Computed properties of Pt2AgAuGa4 (Pm)

Pt2AgAuGa4 was derived from PtAuGa2 (Pmc21; itself a constructed crystal) by replacing 50% of the Au by Ag in an ordered pattern.

How was it computed?
The DFT code relaxed the cell in r2SCAN, with the DFT code's soft PAW datasets, plane waves to 500 eV, Gaussian smearing of 0.1 eV. A copy was also relaxed with the hybrid HSE06 and the machine-learned potential SevenNet-l3i5.

Computing times, on virtual CPUs of a shared Intel Xeon server
Method | k-points | One run
r2SCAN | 10×6×6 | 3 min on 2 CPUs
r2SCAN+SOC | 10×6×6 | 4.5 min on 4 CPUs
HSE06 | 8×5×5 | 6.5 min on 4 CPUs
SevenNet-l3i5 | n/a | under 1 s on 1 CPU
One run is the wall time to compute the 8-atom cell from scratch, at fixed geometry with those k-points, plus any analysis of its bands, orbitals and charges, which differs between methods.

HSE06 tends to make a metal's bands too wide and its moments too large, so a GGA is often nearer to measurement. The density of states is a broadened average over interpolated bands, and can be 20% or more from the value at the Fermi level itself.

Where are the atoms?
data_Pt2AgAuGa4
_symmetry_space_group_name_H-M 'Pm'
_symmetry_Int_Tables_number 6
_cell_length_a 5.859
_cell_length_b 3.515
_cell_length_c 6.502
_cell_angle_alpha 90
_cell_angle_beta 90.15
_cell_angle_gamma 90
loop_
_atom_site_label
_atom_site_fract_x
_atom_site_fract_y
_atom_site_fract_z
Ga1 0.6618 0 0.6967
Ga2 0.1693 0 0.3003
Ga3 0.3091 0.5 0.8416
Ga4 0.8096 0.5 0.1599
Pt1 0.9998 0 0.9311
Pt2 0.5021 0 0.0645
Ag1 0.9892 0.5 0.5583
Au1 0.4897 0.5 0.4476

What does the calculation predict?
Property | r2SCAN | HSE06 | SevenNet-l3i5
Formation energy (eV/atom) | −0.423 | −0.481 | −0.410
Volume per atom (Å³) | 16.74 | 16.82 | 17.69
Bulk modulus (GPa) | 117 | n/a | 94
Density of states within 0.4 eV of E_F (states/eV per atom) | 0.26 | 0.21 | n/a

It has no band gap in r2SCAN. It has none in HSE06 either.

What is known of its stability?
At 0 K, PBEsol in a DFT program finds no imaginary vibration at the zone centre. Its r2SCAN energy of mixing from PtAuGa2 and PtAgGa2 in the Pmc21 structure is −3 meV/atom.